Relaxed structures from a DFT study of MoCl5 adsorbed on Ru(0001), with a full layer of H in fcc hollows

They can include metastable forms and reference structures, such as a clean host or a free molecule. Learned potentials proposed many of the starting structures, and made any amorphous part.

A slab (Cl5H16MoRu64, net moment 1.5 μB), relaxed in r2SCAN+rVV10 with the first 32 atoms held:
86
Lattice="10.788 0 0 -5.394 9.3427 0 0 0 28" pbc="T T F"
Ru 0 1.557 5
Ru 2.697 1.557 5
Ru 5.394 1.557 5
Ru 8.091 1.557 5
Ru -1.349 3.893 5
Ru 1.349 3.893 5
Ru 4.045 3.893 5
Ru 6.743 3.893 5
Ru -2.697 6.229 5
Ru 0 6.229 5
Ru 2.697 6.229 5
Ru 5.394 6.229 5
Ru -4.045 8.564 5
Ru -1.349 8.564 5
Ru 1.349 8.564 5
Ru 4.045 8.564 5
Ru 1.349 0.779 7.126
Ru 4.045 0.779 7.126
Ru 6.743 0.779 7.126
Ru 9.44 0.779 7.126
Ru 0 3.114 7.126
Ru 2.697 3.114 7.126
Ru 5.394 3.114 7.126
Ru 8.091 3.114 7.126
Ru -1.349 5.45 7.126
Ru 1.349 5.45 7.126
Ru 4.045 5.45 7.126
Ru 6.743 5.45 7.126
Ru -2.697 7.786 7.126
Ru 0 7.786 7.126
Ru 2.697 7.786 7.126
Ru 5.394 7.786 7.126
Ru 0.007 1.553 9.23
Ru 2.702 1.553 9.23
Ru 5.399 1.554 9.234
Ru 8.096 1.552 9.228
Ru -1.344 3.89 9.229
Ru 1.355 3.889 9.226
Ru 4.051 3.891 9.227
Ru 6.745 3.89 9.223
Ru -2.692 6.226 9.232
Ru 0.005 6.226 9.23
Ru 2.704 6.227 9.235
Ru 5.399 6.23 9.245
Ru -4.045 8.56 9.246
Ru -1.345 8.564 9.223
Ru 1.355 8.563 9.229
Ru 4.053 8.559 9.25
Ru 1.36 0.782 11.338
Ru 4.05 0.771 11.336
Ru 6.752 0.774 11.337
Ru 9.443 0.779 11.337
Ru 0.01 3.114 11.332
Ru 2.702 3.112 11.336
Ru 5.401 3.115 11.334
Ru 8.094 3.111 11.331
Ru -1.341 5.445 11.335
Ru 1.353 5.441 11.333
Ru 4.049 5.438 11.339
Ru 6.753 5.439 11.332
Ru -2.682 7.782 11.332
Ru 0.004 7.785 11.331
Ru 2.7 7.782 11.342
Ru 5.4 7.783 11.391
H 0.009 0.082 12.35
H -1.351 2.357 12.35
H -3.937 6.945 12.338
H 1.317 6.984 12.348
H 8.107 0.017 12.367
H 1.361 2.337 12.373
H 4.055 2.329 12.366
H 6.751 2.327 12.371
H -2.684 4.66 12.371
H 0.008 4.665 12.372
H 2.703 4.667 12.376
H 5.403 4.684 12.378
H 3.982 6.947 12.352
H -1.332 7.001 12.371
H -2.703 9.33 12.378
H 0.016 9.337 12.373
Cl 5.553 7.65 14.383
Cl 2.338 7.744 14.874
Cl -0.619 1.414 14.98
Mo 4.046 8.823 15.878
Cl 8.004 0.587 17.29
Cl 5.153 7.878 17.573

A slab (Cl5H16MoRu64, net moment 1.5 μB), relaxed in r2SCAN+rVV10 with the first 32 atoms held:
86
Lattice="10.788 0 0 -5.394 9.3427 0 0 0 28" pbc="T T F"
Ru 0 1.557 5
Ru 2.697 1.557 5
Ru 5.394 1.557 5
Ru 8.091 1.557 5
Ru -1.349 3.893 5
Ru 1.349 3.893 5
Ru 4.045 3.893 5
Ru 6.743 3.893 5
Ru -2.697 6.229 5
Ru 0 6.229 5
Ru 2.697 6.229 5
Ru 5.394 6.229 5
Ru -4.045 8.564 5
Ru -1.349 8.564 5
Ru 1.349 8.564 5
Ru 4.045 8.564 5
Ru 1.349 0.779 7.126
Ru 4.045 0.779 7.126
Ru 6.743 0.779 7.126
Ru 9.44 0.779 7.126
Ru 0 3.114 7.126
Ru 2.697 3.114 7.126
Ru 5.394 3.114 7.126
Ru 8.091 3.114 7.126
Ru -1.349 5.45 7.126
Ru 1.349 5.45 7.126
Ru 4.045 5.45 7.126
Ru 6.743 5.45 7.126
Ru -2.697 7.786 7.126
Ru 0 7.786 7.126
Ru 2.697 7.786 7.126
Ru 5.394 7.786 7.126
Ru 0.009 1.552 9.242
Ru 2.699 1.552 9.248
Ru 5.398 1.555 9.227
Ru 8.097 1.556 9.227
Ru -1.345 3.888 9.226
Ru 1.353 3.889 9.23
Ru 4.051 3.889 9.226
Ru 6.748 3.89 9.231
Ru -2.693 6.227 9.228
Ru 0.005 6.225 9.229
Ru 2.703 6.225 9.231
Ru 5.401 6.226 9.227
Ru -4.039 8.566 9.248
Ru -1.345 8.562 9.238
Ru 1.354 8.563 9.228
Ru 4.051 8.562 9.23
Ru 4.058 0.772 11.338
Ru 6.75 0.777 11.332
Ru 9.442 0.774 11.337
Ru 0.006 3.115 11.337
Ru 2.706 3.119 11.336
Ru 5.4 3.113 11.333
Ru 8.1 3.109 11.335
Ru -1.343 5.445 11.332
Ru 1.355 5.447 11.334
Ru 4.053 5.446 11.335
Ru 6.747 5.446 11.334
Ru -2.685 7.779 11.339
Ru 0.008 7.782 11.337
Ru 2.703 7.782 11.334
Ru 5.395 7.776 11.336
Ru 1.356 0.775 11.384
H -1.328 2.324 12.377
H 6.748 2.33 12.371
H 1.36 2.432 12.352
H 4.039 2.351 12.355
H -2.689 4.671 12.371
H 0.003 4.67 12.37
H 2.709 4.672 12.373
H 5.407 4.664 12.372
H -1.312 6.99 12.363
H 1.357 7.003 12.37
H 4.051 6.997 12.373
H 6.725 7.004 12.358
H -2.627 9.305 12.351
H 0.03 9.322 12.365
H 2.7 9.341 12.37
H 5.316 9.284 12.353
Cl 1.213 0.856 14.428
Cl 4.406 1.304 14.942
Cl -2.852 7.264 14.93
Mo -2.494 9.269 15.896
Cl -0.899 8.381 17.294
Cl 1.645 0.616 17.611

A slab (Cl5H16MoRu64, net moment 1.3 μB), relaxed in r2SCAN+rVV10 with the first 32 atoms held:
86
Lattice="10.788 0 0 -5.394 9.3427 0 0 0 28" pbc="T T F"
Ru 0 1.557 5
Ru 2.697 1.557 5
Ru 5.394 1.557 5
Ru 8.091 1.557 5
Ru -1.349 3.893 5
Ru 1.349 3.893 5
Ru 4.045 3.893 5
Ru 6.743 3.893 5
Ru -2.697 6.229 5
Ru 0 6.229 5
Ru 2.697 6.229 5
Ru 5.394 6.229 5
Ru -4.045 8.564 5
Ru -1.349 8.564 5
Ru 1.349 8.564 5
Ru 4.045 8.564 5
Ru 1.349 0.779 7.126
Ru 4.045 0.779 7.126
Ru 6.743 0.779 7.126
Ru 9.44 0.779 7.126
Ru 0 3.114 7.126
Ru 2.697 3.114 7.126
Ru 5.394 3.114 7.126
Ru 8.091 3.114 7.126
Ru -1.349 5.45 7.126
Ru 1.349 5.45 7.126
Ru 4.045 5.45 7.126
Ru 6.743 5.45 7.126
Ru -2.697 7.786 7.126
Ru 0 7.786 7.126
Ru 2.697 7.786 7.126
Ru 5.394 7.786 7.126
Ru 0.006 1.554 9.236
Ru 2.702 1.553 9.234
Ru 5.399 1.555 9.233
Ru 8.096 1.554 9.227
Ru -1.344 3.89 9.23
Ru 1.354 3.891 9.233
Ru 4.052 3.889 9.229
Ru 6.747 3.89 9.234
Ru -2.692 6.225 9.228
Ru 0.005 6.226 9.232
Ru 2.702 6.226 9.233
Ru 5.4 6.226 9.232
Ru -4.042 8.562 9.236
Ru -1.343 8.562 9.231
Ru 1.354 8.562 9.231
Ru 4.05 8.561 9.234
Ru 1.356 0.773 11.339
Ru 4.054 0.776 11.337
Ru 6.75 0.774 11.338
Ru 9.446 0.775 11.339
Ru 0.006 3.112 11.338
Ru 2.707 3.111 11.337
Ru 5.399 3.111 11.34
Ru 8.099 3.11 11.337
Ru -1.339 5.446 11.333
Ru 1.355 5.447 11.339
Ru 4.053 5.445 11.338
Ru 6.748 5.445 11.334
Ru -2.691 7.784 11.335
Ru 0.007 7.781 11.337
Ru 2.703 7.781 11.339
Ru 5.402 7.782 11.343
H -1.335 2.33 12.376
H 4.049 2.33 12.378
H 6.752 2.332 12.372
H 1.357 2.366 12.354
H -2.686 4.651 12.358
H 0.009 4.667 12.374
H 2.707 4.666 12.373
H 5.401 4.669 12.376
H -4.024 7.012 12.357
H -1.339 7.009 12.362
H 1.357 7.002 12.376
H 4.036 6.991 12.365
H -2.666 9.311 12.359
H 0.02 9.34 12.368
H 2.707 9.335 12.376
H 5.377 9.339 12.364
Cl 1.468 0.953 14.836
Cl -2.736 6.136 14.916
Cl 5.257 7.595 15.062
Cl -1.151 8.849 15.246
Mo -3.356 8.22 15.617
Cl -3.458 8.235 17.812

A slab (Cl5H16MoRu64, net moment 1.3 μB), relaxed in r2SCAN+rVV10 with the first 32 atoms held:
86
Lattice="10.788 0 0 -5.394 9.3427 0 0 0 28" pbc="T T F"
Ru 0 1.557 5
Ru 2.697 1.557 5
Ru 5.394 1.557 5
Ru 8.091 1.557 5
Ru -1.349 3.893 5
Ru 1.349 3.893 5
Ru 4.045 3.893 5
Ru 6.743 3.893 5
Ru -2.697 6.229 5
Ru 0 6.229 5
Ru 2.697 6.229 5
Ru 5.394 6.229 5
Ru -4.045 8.564 5
Ru -1.349 8.564 5
Ru 1.349 8.564 5
Ru 4.045 8.564 5
Ru 1.349 0.779 7.126
Ru 4.045 0.779 7.126
Ru 6.743 0.779 7.126
Ru 9.44 0.779 7.126
Ru 0 3.114 7.126
Ru 2.697 3.114 7.126
Ru 5.394 3.114 7.126
Ru 8.091 3.114 7.126
Ru -1.349 5.45 7.126
Ru 1.349 5.45 7.126
Ru 4.045 5.45 7.126
Ru 6.743 5.45 7.126
Ru -2.697 7.786 7.126
Ru 0 7.786 7.126
Ru 2.697 7.786 7.126
Ru 5.394 7.786 7.126
Ru 0.004 1.555 9.232
Ru 2.701 1.555 9.231
Ru 5.4 1.554 9.228
Ru 8.096 1.554 9.235
Ru -1.343 3.89 9.227
Ru 1.353 3.889 9.232
Ru 4.05 3.889 9.232
Ru 6.749 3.89 9.23
Ru -2.692 6.227 9.236
Ru 0.005 6.225 9.234
Ru 2.702 6.226 9.233
Ru 5.399 6.225 9.233
Ru -4.04 8.562 9.233
Ru -1.343 8.56 9.236
Ru 1.353 8.562 9.233
Ru 4.051 8.562 9.23
Ru 1.354 0.775 11.337
Ru 4.052 0.773 11.336
Ru 6.752 0.773 11.335
Ru 9.447 0.772 11.34
Ru 0.007 3.111 11.338
Ru 2.705 3.111 11.338
Ru 5.4 3.112 11.334
Ru 8.098 3.112 11.337
Ru -1.341 5.445 11.339
Ru 1.357 5.445 11.339
Ru 4.052 5.444 11.339
Ru 6.749 5.444 11.338
Ru -2.688 7.782 11.339
Ru 0.007 7.781 11.342
Ru 2.704 7.783 11.338
Ru 5.4 7.784 11.337
H 2.716 0.031 12.357
H -1.342 2.33 12.372
H 1.349 2.336 12.368
H 4.052 2.326 12.366
H 6.763 2.344 12.357
H -2.69 4.671 12.376
H 0.012 4.669 12.376
H 2.707 4.667 12.376
H 5.403 4.666 12.374
H -1.33 6.979 12.364
H 1.376 6.993 12.364
H 4.055 7.002 12.372
H 6.722 6.984 12.356
H -5.381 9.333 12.378
H -0.009 9.341 12.357
H 2.706 9.334 12.377
Cl -2.895 7.858 14.839
Cl 5.658 1.466 14.917
Cl 0.24 7.655 15.059
Cl 2.526 1.643 15.266
Mo -1.305 9.306 15.624
Cl -1.262 9.199 17.818

A slab (Cl5H16MoRu64, net moment 1.2 μB), relaxed in rev-vdW-DF2 with the first 32 atoms held:
86
Lattice="10.8452 0 0 -5.4226 9.3922 0 0 0 28.1484" pbc="T T F"
Ru 0 1.565 5.027
Ru 2.711 1.565 5.027
Ru 5.423 1.565 5.027
Ru 8.134 1.565 5.027
Ru -1.356 3.914 5.027
Ru 1.356 3.914 5.027
Ru 4.066 3.914 5.027
Ru 6.779 3.914 5.027
Ru -2.711 6.262 5.027
Ru 0 6.262 5.027
Ru 2.711 6.262 5.027
Ru 5.423 6.262 5.027
Ru -4.066 8.609 5.027
Ru -1.356 8.609 5.027
Ru 1.356 8.609 5.027
Ru 4.066 8.609 5.027
Ru 1.356 0.783 7.164
Ru 4.066 0.783 7.164
Ru 6.779 0.783 7.164
Ru 9.49 0.783 7.164
Ru 0 3.131 7.164
Ru 2.711 3.131 7.164
Ru 5.423 3.131 7.164
Ru 8.134 3.131 7.164
Ru -1.356 5.479 7.164
Ru 1.356 5.479 7.164
Ru 4.066 5.479 7.164
Ru 6.779 5.479 7.164
Ru -2.711 7.827 7.164
Ru 0 7.827 7.164
Ru 2.711 7.827 7.164
Ru 5.423 7.827 7.164
Ru 0.006 1.563 9.278
Ru 2.717 1.562 9.28
Ru 5.427 1.563 9.281
Ru 8.139 1.562 9.279
Ru -1.351 3.91 9.28
Ru 1.362 3.91 9.278
Ru 4.073 3.911 9.279
Ru 6.782 3.91 9.277
Ru -2.706 6.259 9.281
Ru 0.005 6.259 9.28
Ru 2.717 6.259 9.282
Ru 5.428 6.26 9.284
Ru -4.064 8.606 9.286
Ru -1.351 8.608 9.277
Ru 1.361 8.607 9.279
Ru 4.073 8.606 9.287
Ru 1.363 0.781 11.397
Ru 4.073 0.777 11.397
Ru 6.785 0.78 11.395
Ru 9.495 0.78 11.394
Ru 0.008 3.129 11.393
Ru 2.717 3.128 11.396
Ru 5.429 3.129 11.396
Ru 8.139 3.127 11.394
Ru -1.349 5.475 11.396
Ru 1.361 5.473 11.395
Ru 4.073 5.473 11.397
Ru 6.786 5.473 11.394
Ru -2.703 7.823 11.395
Ru 0.005 7.824 11.393
Ru 2.718 7.822 11.398
Ru 5.429 7.824 11.41
H 0.007 0.025 12.429
H 8.149 0.012 12.432
H 1.365 2.348 12.44
H 4.075 2.343 12.439
H 6.787 2.342 12.442
H -1.352 2.354 12.431
H -2.702 4.689 12.441
H 0.008 4.69 12.441
H 2.719 4.692 12.443
H 5.433 4.7 12.443
H -4.017 7.017 12.424
H -1.344 7.04 12.441
H 1.345 7.029 12.43
H 4.047 7.016 12.433
H -2.709 9.384 12.444
H 0.013 9.386 12.442
Cl 5.532 7.594 14.802
Cl -0.328 1.387 15.143
Cl 2.343 8.038 15.06
Mo 4.118 8.98 16.084
Cl 8.134 0.958 17.303
Cl 4.958 8.081 17.955

A slab (Cl5H16MoRu64, net moment 1.3 μB), relaxed in vdW-DF2 with the first 32 atoms held:
86
Lattice="11.1785 0 0 -5.5893 9.6809 0 0 0 29.0136" pbc="T T F"
Ru 0 1.613 5.181
Ru 2.795 1.613 5.181
Ru 5.589 1.613 5.181
Ru 8.384 1.613 5.181
Ru -1.398 4.034 5.181
Ru 1.398 4.034 5.181
Ru 4.191 4.034 5.181
Ru 6.987 4.034 5.181
Ru -2.795 6.455 5.181
Ru 0 6.455 5.181
Ru 2.795 6.455 5.181
Ru 5.589 6.455 5.181
Ru -4.191 8.874 5.181
Ru -1.398 8.874 5.181
Ru 1.398 8.874 5.181
Ru 4.191 8.874 5.181
Ru 1.398 0.807 7.384
Ru 4.191 0.807 7.384
Ru 6.987 0.807 7.384
Ru 9.782 0.807 7.384
Ru 0 3.227 7.384
Ru 2.795 3.227 7.384
Ru 5.589 3.227 7.384
Ru 8.384 3.227 7.384
Ru -1.398 5.647 7.384
Ru 1.398 5.647 7.384
Ru 4.191 5.647 7.384
Ru 6.987 5.647 7.384
Ru -2.795 8.068 7.384
Ru 0 8.068 7.384
Ru 2.795 8.068 7.384
Ru 5.589 8.068 7.384
Ru 0.007 1.611 9.564
Ru 2.801 1.61 9.566
Ru 5.595 1.61 9.567
Ru 8.389 1.61 9.564
Ru -1.392 4.031 9.565
Ru 1.404 4.03 9.563
Ru 4.198 4.031 9.564
Ru 6.991 4.03 9.562
Ru -2.789 6.451 9.567
Ru 0.005 6.451 9.566
Ru 2.801 6.451 9.567
Ru 5.595 6.452 9.569
Ru -4.188 8.871 9.57
Ru -1.392 8.873 9.562
Ru 1.403 8.872 9.565
Ru 4.199 8.87 9.571
Ru 1.406 0.805 11.747
Ru 4.197 0.801 11.748
Ru 6.994 0.804 11.747
Ru 9.786 0.804 11.744
Ru 0.008 3.225 11.744
Ru 2.799 3.224 11.748
Ru 5.596 3.226 11.747
Ru 8.388 3.224 11.746
Ru -1.391 5.644 11.747
Ru 1.403 5.641 11.746
Ru 4.198 5.641 11.748
Ru 6.994 5.642 11.745
Ru -2.787 8.064 11.746
Ru 0.004 8.066 11.745
Ru 2.801 8.063 11.747
Ru 5.595 8.065 11.757
H 0.006 0.02 12.751
H 8.393 0.009 12.761
H -1.396 2.429 12.756
H 1.403 2.42 12.768
H 4.197 2.417 12.765
H 6.992 2.416 12.77
H -2.788 4.836 12.768
H 0.006 4.837 12.769
H 2.799 4.839 12.771
H 5.595 4.843 12.771
H -4.155 7.24 12.751
H 1.386 7.249 12.755
H 4.177 7.239 12.755
H -1.39 7.257 12.768
H -2.794 9.675 12.772
H 0.009 9.677 12.77
Cl 5.719 7.862 15.344
Cl 2.428 8.148 15.549
Cl -0.499 1.421 15.597
Mo 4.168 9.242 16.596
Cl 8.211 0.932 17.747
Cl 5.027 8.438 18.547
